Relaxed surfaces of Zr2V3Si4 (Pnma)

Miller indices refer to the conventional cell with roughly a = 6.5 Å, b = 12.5 Å, c = 6.6 Å. A slab's termination, or an adsorbate's site, needn't be the most stable one. Unless it was free, the lattice is the bulk crystal's, which may come from another functional.

A (231) slab (80 Si, 60 V and 40 Zr atoms), relaxed in r2SCAN:
180
Lattice="14.7278 0 0 -3.0945 15.2547 0 0 0 27.261" pbc="T T F"
Si 8.746 2.5 7.777
V 12.718 5.4 7.811
Si 5.032 6.205 8.242
V 3.991 4.028 8.262
Si 8.611 6.172 8.254
Si 6.64 9.346 8.405
Si 3.041 10.435 8.369
V 10.349 4.253 8.486
Si 5.217 1.916 8.56
Si 0.016 6.506 8.604
Zr 0.502 3.842 8.684
Si 10.874 6.628 8.708
Zr -0.964 11.532 8.734
Si 0.053 13.999 8.686
Si 3.631 14.095 8.675
Zr 10.782 1.107 8.848
V 2.6 6.145 8.831
V 12.737 8.106 8.82
Zr 9.264 8.754 8.842
Si 12.574 3.226 8.857
Zr 6.911 4.205 8.887
V 4.426 8.506 9.011
Zr 5.257 11.763 8.996
Si 8.04 11.147 9.104
V 10.272 12.19 9.086
Si 9.767 14.541 9.14
Zr 2.573 1.368 9.225
Zr 0.988 8.955 9.218
Si 11.55 10.119 9.329
V 1.949 12.464 9.256
V -2.527 14.133 9.268
Si 5.847 14.439 9.255
V 7.433 1.16 9.419
V 6.815 7.192 9.825
V 13.91 1.406 9.906
Si 9.126 2.884 10.08
Si 2.678 4.019 10.141
V 12.711 5.56 10.191
V 1.878 15.05 10.187
V 4.42 5.831 10.691
Si 2.763 7.733 10.709
Si 12.017 12.101 10.741
Si -0.834 7.726 10.829
Zr 7.757 13.229 10.774
Zr 9.338 5.576 10.92
V 6.791 9.821 10.925
Si 0.7 11.031 10.87
Si -0.712 3.577 11.046
V 11.351 7.986 10.967
Si 12 0.43 11.147
Zr 4.939 2.793 11.141
Si 0.935 0.402 11.173
Zr 3.371 10.383 11.192
V 4.308 13.806 11.167
Zr 0.994 5.801 11.33
Si 8.668 8.147 11.276
V -1.494 10.048 11.334
V 9.301 0.632 11.408
Si 6.648 5.086 11.411
Si 5.042 8.188 11.363
Zr -0.523 13.465 11.406
Zr 11.371 3.045 11.525
Zr 9.779 10.683 11.483
V 10.78 14.047 11.551
Si 6.766 0.813 11.714
Si 2.139 12.84 11.671
Si 3.179 0.86 11.802
V 1.469 2.745 11.819
Si 5.598 11.749 11.769
V 7.896 3.03 12.14
V 0.909 8.831 12.279
Si 11.563 5.778 12.409
Si 3.189 4.506 12.453
V 13.829 1.441 12.615
V 6.806 7.243 12.712
Si 6.061 13.805 12.963
Si 11.554 9.398 13.086
Si 7.91 9.461 13.12
V -1.494 7.507 13.156
Si 9.477 12.705 13.202
Si 8.093 5.211 13.4
Zr 3.36 7.214 13.355
V 5.4 9.649 13.387
V 0.866 11.47 13.355
Zr 1.83 14.86 13.401
Si 9.69 2.081 13.49
V 1.497 0.181 13.604
Si 6.036 2.127 13.56
Zr 13.733 4.455 13.567
Zr 12.153 12.04 13.572
Zr 9.782 7.474 13.694
Si 2.751 9.802 13.701
V 7.29 11.748 13.657
Zr 8.267 15.144 13.689
Si -0.903 9.848 13.771
V 7.921 0.459 13.906
V 3.387 2.28 13.874
Zr 5.427 4.715 13.906
Si 0.694 6.718 13.861
Zr 3.863 12.324 13.86
Si 0.877 2.468 14.141
V 10.281 4.423 14.105
Si 10.944 14.479 14.059
Si 11.961 2.531 14.175
Si -0.369 13.379 14.298
V 1.981 4.686 14.549
V 9.686 10.488 14.646
Si 5.598 7.423 14.808
Si 11.952 6.151 14.852
V 7.878 3.099 14.982
V 0.891 8.899 15.121
V 7.318 9.184 15.442
Si 3.189 0.18 15.492
Si 2.021 11.116 15.547
Si 5.608 11.069 15.459
Si 3.553 14.344 15.59
Zr 12.144 8.884 15.736
V 9.64 13.137 15.71
Zr 13.736 1.247 15.778
V 10.281 1.881 15.927
Si 3.745 3.742 15.898
Zr 7.793 6.128 15.931
Si 2.139 6.843 15.85
V -0.514 11.298 15.853
Zr 6.216 13.719 15.855
Si 0.119 3.783 15.985
Zr 5.416 1.546 16.069
Zr 3.848 9.136 16.12
Si 7.852 11.527 16.088
Si 11.515 11.499 16.114
V 1.384 13.378 16.094
Si 9.499 8.352 16.215
V 1.996 2.108 16.336
V 12.164 3.943 16.294
Zr -0.551 6.354 16.341
Si 8.087 0.899 16.391
Si 9.621 4.203 16.432
Zr -2.065 13.955 16.487
Si 8.403 15.083 16.52
Si 6.024 4.196 16.552
V 4.367 6.098 16.57
V 10.804 6.369 17.07
Si 6.109 7.911 17.12
V 3.814 12.134 17.074
Si -0.339 9.045 17.181
V 1.972 4.738 17.436
V 9.605 10.524 17.355
V 1.354 10.769 17.842
Si 11.965 1.811 17.932
Zr 7.799 2.974 18.043
Zr 6.214 10.561 18.036
Si -0.155 12.745 18.007
V 8.219 13.051 17.993
V 3.744 14.72 18.005
Si 10.654 12.643 18.121
Si 0.747 0.782 18.157
V 4.361 3.423 18.25
V 10.148 14.994 18.175
Zr 3.53 0.167 18.265
Zr -0.477 3.175 18.419
V 10.778 3.824 18.441
V 6.187 5.784 18.43
Zr 1.876 7.725 18.374
Si 10.941 8.703 18.404
Zr -1.995 10.822 18.413
Zr 9.751 0.397 18.527
Si 12.641 5.301 18.553
Zr 8.285 8.088 18.577
Si 2.061 13.089 18.586
Si 5.639 13.185 18.575
Si 8.771 5.424 18.657
Si 3.57 10.013 18.701
V 13.166 7.677 18.775
Si 5.746 1.495 18.892
Si 2.147 2.583 18.856
Si 3.755 5.724 19.019
Si 0.176 5.757 19.007
V 4.796 7.901 19
V 10.797 6.529 19.45
Si 0.041 9.429 19.484

A (132) slab (80 Si, 60 V and 40 Zr atoms), relaxed in r2SCAN with the first 70 atoms held:
180
Lattice="14.5404 0 0 2.7572 15.3192 0 0 0 27.3717" pbc="T T F"
Zr 6.257 0.137 11.419
Zr 7.679 7.809 11.401
V 11.474 11.18 11.401
Si 13.076 13.113 11.386
V 9.616 5.356 11.524
Si 12.203 0.854 11.595
Zr 1.913 2.952 11.577
V 13.989 7.233 11.588
Si 5.094 8.523 11.581
Zr 3.248 10.599 11.595
Si 7.117 5.204 11.74
V 11.589 3.272 11.753
Si 3.504 5.179 11.775
Si 13.323 9.636 11.768
V 8.223 2.969 12.183
V 9.106 12.459 12.312
Si 1.792 0.297 12.384
Si 3.974 1.402 12.581
V 13.958 4.558 12.654
V 14.84 14.049 12.783
Si 9.74 7.382 13.198
Si 5.019 11.839 13.191
Si 15.946 11.814 13.226
V 11.474 13.746 13.213
Si 8.103 0.845 13.371
Zr 5.275 6.419 13.37
Si 3.429 8.495 13.384
V 9.075 9.785 13.378
V 13.447 11.662 13.442
Zr 6.61 14.066 13.389
Zr 14.049 1.562 13.546
Si 6.371 3.884 13.609
Si 9.987 3.905 13.579
V 11.589 5.838 13.564
Zr 15.385 9.209 13.564
Zr 1.913 6.111 13.807
V 5.708 9.482 13.807
Si 7.31 11.414 13.792
Si 10.927 11.435 13.763
Zr 3.248 13.758 13.825
V 3.85 3.658 13.93
Zr 10.687 1.253 13.983
V 8.223 5.534 13.994
Si 13.869 6.825 13.987
Zr 12.023 8.9 14.001
Si 9.195 14.475 14.001
Si 1.351 3.505 14.146
V 5.824 1.574 14.159
Si 12.278 3.48 14.181
Si 7.557 7.938 14.173
V 2.457 1.27 14.589
V 3.34 10.761 14.718
Si 13.323 13.917 14.79
Si 15.506 15.022 14.987
V 8.192 2.86 15.06
V 9.075 12.35 15.189
Si 3.974 5.683 15.604
Si 10.18 10.116 15.632
Si 13.794 10.14 15.597
V 5.708 12.047 15.619
Zr 14.049 4.72 15.776
Si 12.203 6.796 15.79
V 3.309 8.086 15.784
V 7.682 9.963 15.848
Zr 15.385 12.367 15.794
Si 5.094 14.465 15.777
Si 4.222 2.206 15.985
V 5.824 4.139 15.97
Zr 9.619 7.51 15.97
Zr 11.041 15.182 15.952
Si 13.288 3.801 7.611
V 3.412 0.559 7.836
Si 15.314 4.905 7.815
V 8.966 1.766 8.143
Si 6.735 10.87 8.35
Si 13.064 15.135 8.279
Si 16.504 15.125 8.334
Si 5.001 4.281 8.507
Si 15.002 11.85 8.455
V 5.64 1.764 8.632
Zr 0.768 2.179 8.644
Zr 2.278 9.799 8.612
Si 6.938 7.201 8.718
Si 3.415 7.334 8.702
Si 8.039 14.698 8.717
Zr 11.108 4.984 8.837
V 5.966 13.22 8.819
Si 4.202 14.812 8.807
V 10.539 15.216 8.801
V 8.384 9.203 8.891
Zr 12.398 12.59 8.861
Zr 12.06 1.81 9.014
Si 3.366 2.653 9.037
Si 10.802 10.246 8.983
Zr 13.5 9.542 9.074
Si 4.513 11.23 9.147
V 2.659 12.833 9.144
Si 9.207 6.819 9.217
Si 13.035 6.886 9.23
V 15.51 7.057 9.227
Zr 7.593 4.599 9.251
V 5.29 8.843 9.255
Zr 8.971 12.241 9.251
V 2.698 5.012 9.354
V 13.975 4.643 9.924
V 14.875 14.086 9.879
Si 7.527 2.025 10.047
Si 9.751 3.085 10.086
V 5.168 6.26 10.211
V 3.327 0.45 10.301
V 14.488 0.104 10.814
Zr 11.035 8.111 10.829
Si 15.507 9.09 10.781
Si 7.204 13.544 10.844
Si 10.79 13.536 10.76
Zr 9.627 0.445 10.972
Si 13.864 2.5 10.98
Si 9.206 10.176 10.978
V 14.841 11.485 10.969
V 4.669 13.351 10.997
Zr 5.235 3.25 11.148
V 2.805 7.53 11.147
Si 1.214 5.601 11.225
Si 12.141 5.629 11.204
Zr 6.587 10.921 11.16
Si 16.681 13.138 11.411
Si 0.623 2.18 15.964
Zr 10.711 4.4 16.212
V 14.51 7.785 16.226
Si 5.147 9.702 16.18
Si 16.099 9.743 16.171
Zr 12.063 12.073 16.227
V 12.634 1.959 16.382
V 2.462 3.831 16.401
Si 8.089 5.15 16.395
Si 3.441 12.812 16.409
Zr 7.676 14.878 16.395
Si 10.097 1.774 16.527
Si 6.51 1.783 16.613
Si 1.791 6.209 16.576
Zr 6.252 7.217 16.558
V 2.807 15.21 16.557
V 13.971 14.861 17.077
V 12.133 9.065 17.161
Si 7.558 12.236 17.257
Si 9.769 13.296 17.328
V 2.427 1.218 17.494
V 3.337 10.7 17.484
V 14.516 10.277 17.943
V 1.788 8.217 18.048
Zr 8.329 3.076 18.119
V 12.008 6.472 18.122
Zr 9.695 10.721 18.119
V 14.644 2.471 18.236
Si 12.792 4.081 18.22
Si 4.235 8.472 18.214
Si 8.072 8.514 18.161
Zr 3.799 5.771 18.296
Zr 5.305 13.514 18.301
Si 6.499 5.073 18.391
Si 13.966 12.635 18.365
Zr 4.907 2.73 18.51
V 8.917 6.117 18.483
Zr 6.181 10.383 18.506
V 6.762 0.108 18.568
Si 13.118 0.486 18.555
V 11.344 2.082 18.552
Si 9.26 0.621 18.669
Zr 15.028 5.512 18.75
Si 13.903 7.992 18.695
Si 10.352 8.12 18.65
Zr 16.562 13.16 18.687
V 11.662 13.553 18.737
Si 2.299 3.458 18.919
Si 12.281 11.037 18.858
Si 10.569 4.445 19.018
Si 0.824 0.138 19.051
Si 4.233 0.187 19.092
V 8.302 13.541 19.219
V 13.903 14.751 19.513

A (101) slab (48 Si, 36 V and 24 Zr atoms), relaxed in r2SCAN:
108
Lattice="9.2556 0 0 0 12.5146 0 0 0 29.7128" pbc="T T F"
Si 3.673 9.386 7.584
Si 0.316 9.386 8.632
Si 7.236 9.386 8.663
Zr 0.657 1.155 8.796
Zr 0.657 5.102 8.796
Zr 5.349 7.523 8.753
Zr 5.349 11.249 8.753
V 2.176 7.906 8.892
V 2.176 10.866 8.892
Si 7.305 0.693 9.154
Si 7.305 5.564 9.154
Si 3.264 0.588 9.372
Si 3.264 5.669 9.372
V 7.631 3.129 9.586
V 3.074 3.129 9.724
Si 3.848 9.386 9.943
V 8.407 7.757 10.129
V 8.407 11.015 10.129
V 5.311 1.619 10.321
V 5.311 4.638 10.321
Si 0.75 3.129 10.517
Si 1.304 6.734 10.805
Si 1.304 12.038 10.805
V 1.516 9.386 10.916
V 6.206 9.386 11.023
Si 6.344 6.74 11.169
Si 6.344 12.031 11.169
Zr 8.467 1.207 11.73
V 2.341 1.577 11.745
V 2.341 4.68 11.745
Zr 8.467 5.05 11.73
Zr 3.807 7.397 11.742
Zr 3.807 11.375 11.742
Si 6.613 3.129 11.811
Si 4.197 3.129 11.898
Si 8.49 9.386 12.052
Si 0.787 3.129 12.97
Zr 0.78 7.452 13.336
V 6.921 7.815 13.292
Si 2.663 9.386 13.284
Si 5.056 9.386 13.271
V 6.921 10.957 13.292
Zr 0.78 11.32 13.336
Zr 5.445 1.185 13.357
Zr 5.445 5.073 13.357
Si 2.902 0.521 13.893
Si 2.902 5.736 13.893
V 3.059 3.129 14.119
V 7.782 3.129 14.164
Si 7.951 0.52 14.278
Si 7.951 5.737 14.278
Si 8.485 9.386 14.487
V 0.823 1.567 14.857
V 0.823 4.69 14.857
V 3.903 7.824 14.856
V 3.903 10.948 14.856
Si 5.497 3.129 15.226
Si 6.031 6.777 15.435
Si 6.031 11.995 15.435
V 6.2 9.386 15.549
V 1.667 9.386 15.594
Si 1.824 6.779 15.82
Si 1.824 11.993 15.82
Zr 3.947 1.195 16.376
V 7.061 1.558 16.421
Si 2.064 3.129 16.428
Si 8.926 3.129 16.442
V 7.061 4.699 16.421
Zr 3.947 5.062 16.376
Zr 8.537 7.442 16.356
Zr 8.537 11.33 16.356
Si 3.939 9.386 16.743
Si 5.492 3.129 17.661
Si 0.53 9.386 17.815
Si 7.369 9.386 17.901
Zr 0.92 1.14 17.971
Zr 0.92 5.118 17.971
Zr 5.515 7.464 17.983
V 2.385 7.835 17.968
V 2.385 10.937 17.968
Zr 5.515 11.308 17.983
Si 7.638 0.483 18.544
Si 7.638 5.774 18.544
V 7.776 3.129 18.69
V 3.21 3.129 18.797
Si 3.423 0.476 18.907
Si 3.423 5.781 18.907
Si 3.977 9.386 19.196
V 8.671 7.876 19.392
V 8.671 10.896 19.392
V 5.575 1.5 19.584
V 5.575 4.758 19.584
Si 0.878 3.129 19.77
V 1.653 9.386 19.989
V 6.352 9.386 20.126
Si 1.462 6.846 20.34
Si 1.462 11.926 20.34
Si 6.677 6.95 20.559
Si 6.677 11.822 20.559
V 2.551 1.648 20.82
V 2.551 4.609 20.82
Zr 4.069 7.413 20.917
Zr 4.069 11.359 20.917
Zr 8.633 1.266 20.96
Si 6.746 3.129 21.049
Zr 8.633 4.992 20.96
Si 4.41 3.129 21.081
Si 1.053 3.129 22.129

A (010) slab (16 Si, 12 V and 8 Zr atoms), relaxed in r2SCAN:
36
Lattice="6.4745 0 0 0 6.6142 0 0 0 26.4981" pbc="T T F"
Si 1.011 3.56 7.545
Si 4.248 6.361 7.545
Zr 6.466 1.119 8.219
Zr 3.229 2.188 8.219
V 5.468 4.47 8.563
V 2.231 5.451 8.563
Si 1.957 0.839 10.09
Si 5.194 2.468 10.09
Si 3.503 4.151 10.095
Si 0.266 5.77 10.095
V 1.078 3.359 10.18
V 4.316 6.562 10.18
V 5.436 4.439 11.682
V 2.198 5.482 11.682
Zr 0.024 1.13 12.035
Zr 3.261 2.177 12.035
Si 1.089 3.588 12.755
Si 4.326 6.333 12.755
Si 2.148 0.281 13.744
Si 5.386 3.026 13.744
Zr 3.213 4.437 14.463
Zr 6.45 5.484 14.463
V 4.276 1.132 14.816
V 1.039 2.175 14.816
V 2.159 0.052 16.318
V 5.396 3.255 16.318
Si 6.209 0.844 16.404
Si 2.972 2.463 16.404
Si 1.281 4.146 16.408
Si 4.518 5.775 16.408
V 4.244 1.163 17.935
V 1.006 2.144 17.935
Zr 3.246 4.426 18.279
Zr 0.009 5.495 18.279
Si 2.226 0.253 18.953
Si 5.463 3.054 18.953

A (132) slab (80 Si, 60 V and 40 Zr atoms), relaxed in r2SCAN with the first 60 atoms held:
180
Lattice="14.5404 0 0 2.7572 15.3192 0 0 0 26.9004" pbc="T T F"
Zr 6.257 0.137 11.419
Zr 7.679 7.809 11.401
V 11.474 11.18 11.401
Si 13.076 13.113 11.386
Si 16.693 13.134 11.357
V 9.616 5.356 11.524
Si 12.203 0.854 11.595
Zr 1.913 2.952 11.577
V 13.989 7.233 11.588
Si 5.094 8.523 11.581
Zr 3.248 10.599 11.595
Si 7.117 5.204 11.74
V 11.589 3.272 11.753
Si 3.504 5.179 11.775
Si 13.323 9.636 11.768
V 8.223 2.969 12.183
V 9.106 12.459 12.312
Si 1.792 0.297 12.384
Si 3.974 1.402 12.581
V 13.958 4.558 12.654
V 14.84 14.049 12.783
Si 9.74 7.382 13.198
Si 5.019 11.839 13.191
Si 15.946 11.814 13.226
V 11.474 13.746 13.213
Si 8.103 0.845 13.371
Zr 5.275 6.419 13.37
Si 3.429 8.495 13.384
V 9.075 9.785 13.378
V 13.447 11.662 13.442
Zr 6.61 14.066 13.389
Zr 14.049 1.562 13.546
Si 6.371 3.884 13.609
Si 9.987 3.905 13.579
V 11.589 5.838 13.564
Zr 15.385 9.209 13.564
Zr 1.913 6.111 13.807
V 5.708 9.482 13.807
Si 7.31 11.414 13.792
Si 10.927 11.435 13.763
Zr 3.248 13.758 13.825
V 3.85 3.658 13.93
Zr 10.687 1.253 13.983
V 8.223 5.534 13.994
Si 13.869 6.825 13.987
Zr 12.023 8.9 14.001
Si 9.195 14.475 14.001
Si 1.351 3.505 14.146
V 5.824 1.574 14.159
Si 12.278 3.48 14.181
Si 7.557 7.938 14.173
V 2.457 1.27 14.589
V 3.34 10.761 14.718
Si 13.323 13.917 14.79
Si 15.506 15.022 14.987
V 8.192 2.86 15.06
V 9.075 12.35 15.189
Si 3.974 5.683 15.604
Si 13.794 10.14 15.597
V 5.708 12.047 15.619
Si 13.273 3.813 7.609
V 3.423 0.568 7.831
Si 15.298 4.927 7.815
V 8.964 1.78 8.145
V 11.035 7.987 8.109
Si 13.057 15.15 8.276
Si 16.513 15.135 8.325
Si 6.744 10.851 8.351
Si 5 4.287 8.51
Si 15.014 11.864 8.454
V 5.642 1.763 8.633
Zr 0.769 2.193 8.638
Zr 2.278 9.793 8.612
Si 6.928 7.216 8.708
Si 3.406 7.327 8.701
Si 8.038 14.695 8.718
Zr 11.106 5.001 8.842
V 5.971 13.208 8.811
Si 4.214 14.819 8.795
V 10.533 15.216 8.802
V 8.457 9.181 8.891
Si 10.828 10.258 8.929
Zr 12.418 12.61 8.856
Zr 12.062 1.807 9.01
Si 3.369 2.654 9.042
Si 13.012 6.902 9.14
Zr 13.476 9.555 9.078
Si 4.517 11.224 9.134
V 2.677 12.839 9.11
Zr 7.592 4.6 9.247
Si 9.21 6.822 9.155
V 15.505 7.062 9.238
V 5.263 8.833 9.249
Zr 8.963 12.228 9.244
V 2.688 5.009 9.357
V 13.969 4.653 9.926
V 14.873 14.094 9.869
Si 7.529 2.023 10.05
Si 9.743 3.083 10.099
V 5.17 6.265 10.214
V 3.328 0.445 10.301
V 14.492 0.111 10.804
Si 15.515 9.094 10.785
Si 7.205 13.54 10.842
Si 10.789 13.535 10.752
Zr 11.041 8.119 10.879
Zr 9.625 0.443 10.973
Si 13.863 2.504 10.977
Si 9.195 10.178 10.993
V 14.841 11.485 10.97
V 4.672 13.353 10.989
Zr 5.238 3.252 11.147
V 2.805 7.529 11.148
Si 1.213 5.601 11.227
Si 12.138 5.627 11.21
Zr 6.583 10.914 11.154
Si 10.191 10.113 15.63
Zr 14.035 4.717 15.799
Si 12.192 6.809 15.767
V 3.27 8.079 15.77
Zr 15.396 12.377 15.793
Si 5.103 14.485 15.798
V 7.655 9.977 15.868
Zr 11.055 15.176 15.946
Si 0.628 2.183 15.967
Si 4.233 2.198 15.977
V 5.84 4.127 15.982
Zr 9.592 7.52 15.999
Zr 10.708 4.411 16.212
V 14.498 7.785 16.223
Si 5.124 9.698 16.18
Si 16.091 9.75 16.172
Zr 12.059 12.068 16.224
V 12.634 1.969 16.379
V 2.47 3.826 16.4
Si 8.089 5.146 16.406
Si 3.451 12.813 16.405
Zr 7.68 14.874 16.396
Si 10.105 1.775 16.522
V 2.813 15.209 16.546
Si 6.52 1.771 16.621
Si 1.781 6.202 16.577
Zr 6.248 7.216 16.564
V 13.98 14.858 17.111
V 12.133 9.075 17.164
Si 7.552 12.235 17.268
Si 9.756 13.293 17.279
V 2.427 1.214 17.51
V 3.319 10.711 17.493
V 14.511 10.294 17.95
V 1.785 8.215 18.04
Zr 8.337 3.046 18.121
V 12.01 6.477 18.108
Zr 9.704 10.732 18.118
V 14.642 2.454 18.244
Si 12.792 4.085 18.212
Si 4.226 8.47 18.206
Si 8.067 8.518 18.183
Zr 3.801 5.765 18.292
Si 13.95 12.677 18.257
Zr 5.292 13.521 18.311
Si 6.507 5.059 18.4
Si 13.09 0.453 18.484
V 11.377 2.12 18.527
Zr 4.903 2.725 18.511
V 8.919 6.12 18.493
Zr 6.176 10.377 18.505
V 6.825 0.075 18.596
Si 9.378 0.557 18.572
Si 13.9 8.003 18.69
Si 10.354 8.129 18.657
Zr 16.596 13.102 18.676
V 11.571 13.534 18.74
Zr 15.022 5.517 18.756
Si 2.298 3.454 18.918
Si 12.308 11.076 18.857
Si 0.781 0.125 19.047
Si 10.568 4.443 19.015
Si 4.261 0.174 19.1
V 8.347 13.54 19.208

A (241) slab (80 Si, 60 V and 40 Zr atoms), relaxed in r2SCAN:
180
Lattice="14.7278 0 0 5.6925 17.0847 0 0 0 25.4498" pbc="T T F"
Si 3.848 0.595 7.545
Zr 7.78 15.347 7.658
Si 14.798 12.883 7.766
Si 18.366 13.045 7.758
Si 17.785 9.289 7.945
Zr 14.123 15.481 8.019
V 12.722 4.218 8.091
Si 6.635 8.2 8.15
Si 9.739 13.479 8.142
Zr 13.765 10.438 8.153
Si 5.924 13.399 8.203
V 12.187 13.064 8.331
Si 8.783 1.243 8.385
Si 8.618 5.031 8.427
Zr 5.264 10.693 8.399
V 10.259 11.134 8.416
V 19.234 15.331 8.357
Si 0.362 0.089 8.499
Si 5.036 5.059 8.451
V 16.709 11.431 8.548
V 3.989 2.874 8.619
Si 8.035 10.08 8.581
Si 14.749 5.441 8.686
V 12.728 7.039 8.69
Zr 9.259 7.665 8.671
V 10.706 15.685 8.713
Si 10.878 5.54 8.816
V 10.353 3.152 8.929
V 4.424 7.449 8.866
Si 11.541 9.103 8.917
V 2.599 5.127 8.998
Zr 15.737 7.941 8.983
Zr 15.231 2.812 9.131
V 16.592 14.043 9.184
Si 5.335 0.928 9.322
Si 12.581 2.229 9.44
Zr 6.95 3.192 9.361
Zr 10.84 0.058 9.682
V 6.817 6.26 9.857
Zr 2.608 0.434 10.04
Zr 7.758 12.364 9.952
Si 12.537 14.837 10.018
Si 8.85 14.855 10.022
Si 12.008 11.257 10.06
V 4.326 12.976 10.246
V 6.177 15.121 10.194
V 7.443 0.156 10.297
Si 15.432 10.215 10.329
V 12.704 4.698 10.438
Zr 14.201 12.696 10.534
Si 18.366 15.303 10.516
V 13.881 0.458 10.627
Si 2.71 3.184 10.566
V 6.803 9.006 10.579
V 10.757 13.293 10.597
Si 14.797 15.354 10.575
Si 9.116 1.978 10.671
Si 2.763 6.927 10.662
Si 13.901 6.929 10.719
Zr 3.379 9.618 10.745
V 11.355 7.205 10.842
V 4.417 5.036 10.908
V 13.228 9.298 10.909
Si 16.875 12.108 10.899
Zr 9.771 9.949 10.992
Si 5.614 11.036 11.144
Zr 9.32 4.793 11.167
Si 8.669 7.396 11.173
Si 5.044 7.456 11.248
V 10.719 16.067 11.281
Si 13.997 2.815 11.537
Zr 15.715 5.083 11.512
Si 6.638 4.394 11.738
Zr 4.955 2.092 11.773
V 15.634 8.223 12.03
Si 6.065 13.251 12.03
Zr 11.357 2.394 12.093
Si 6.606 16.8 12.101
Si 17.67 16.871 12.142
Zr 16.55 14.35 12.333
V 1.461 2.124 12.399
Si 9.48 12.181 12.431
V 13.125 14.952 12.449
V 15.02 17.062 12.402
Si 6.816 0.214 12.632
Si 11.554 5.222 12.593
Zr 8.268 14.663 12.602
Si 3.185 0.279 12.71
V 7.922 2.464 12.724
V 6.805 6.703 12.726
Si 11.543 8.888 12.74
V 15.591 10.984 12.725
V 19.557 15.267 12.725
Si 7.912 8.953 12.818
Zr 12.152 11.589 12.848
Si 3.173 3.945 12.857
V 5.4 9.19 13.048
V 7.295 11.3 13.001
Si 10.94 14.07 13.019
V 13.267 7.043 13.051
Zr 18.598 11.902 13.117
Si 17.478 9.38 13.308
Si 13.814 9.451 13.349
V 13.821 0.944 13.419
Zr 3.371 6.773 13.357
Si 14.356 13 13.419
Si 8.089 4.773 13.712
Zr 9.773 7.075 13.677
Zr 13.741 4.084 13.938
Si 15.458 6.352 13.912
Si 9.683 1.711 14.201
V 9.702 10.185 14.169
Si 6.059 1.771 14.277
Zr 5.408 4.374 14.282
Si 14.806 15.216 14.305
V 10.311 4.131 14.542
Zr 10.649 16.303 14.458
V 7.192 16.953 14.541
V 3.373 1.962 14.607
Si 18.273 14.143 14.551
Si 0.827 2.238 14.731
Zr 17.041 16.634 14.705
Si 11.964 2.24 14.788
Si 5.612 7.189 14.778
V 15.575 8.709 14.823
V 7.924 0.161 14.871
Si 12.018 5.983 14.884
Si 5.624 10.897 14.874
Si 16.782 10.949 14.933
V 9.663 12.959 14.852
Zr 6.22 13.555 14.916
V 2.024 4.469 15.012
Si 19.717 16.037 15.121
V 7.285 9.011 15.153
V 16.094 13.276 15.204
V 14.243 11.131 15.256
Zr 12.12 8.733 15.409
Si 7.883 11.415 15.432
Si 11.57 11.396 15.428
Si 8.412 14.995 15.39
Zr 12.663 13.888 15.497
V 7.911 2.907 15.593
Zr 3.888 9.109 15.768
Si 16.874 6.938 16.01
Zr 7.777 5.975 16.089
Si 9.392 8.239 16.128
Zr 14.224 6.355 16.319
V 18.556 12.209 16.266
Si 3.187 0.064 16.532
Zr 13.719 1.226 16.466
V 12.129 4.04 16.452
V 4.375 6.015 16.521
V 10.304 1.718 16.584
Si 3.849 3.627 16.634
V 9.715 10.567 16.737
Zr 5.468 1.502 16.779
V 2 2.128 16.76
Si 14.706 3.726 16.764
V 10.739 6.293 16.831
V 18.439 14.821 16.901
Si 12.385 16.172 16.869
Si 6.11 4.136 17.023
Si 9.692 4.108 16.999
Si 14.366 9.078 16.951
V 10.161 15.118 17.034
Si 5.945 7.924 17.065
V 15.914 10.92 17.092
V 8.233 13.188 17.119
Zr 15.156 15.559 17.05
Si 14.497 12.853 17.247
Si 8.093 0.967 17.3
Si 10.681 12.773 17.308
Zr 6.656 15.814 17.297
V 2.006 4.949 17.359
Zr 6.297 10.771 17.43
Si 17.363 16.963 17.505
Si 16.782 13.206 17.692
Si 5.622 13.369 17.684
Zr 12.641 10.905 17.791
Si 10.88 8.572 17.905
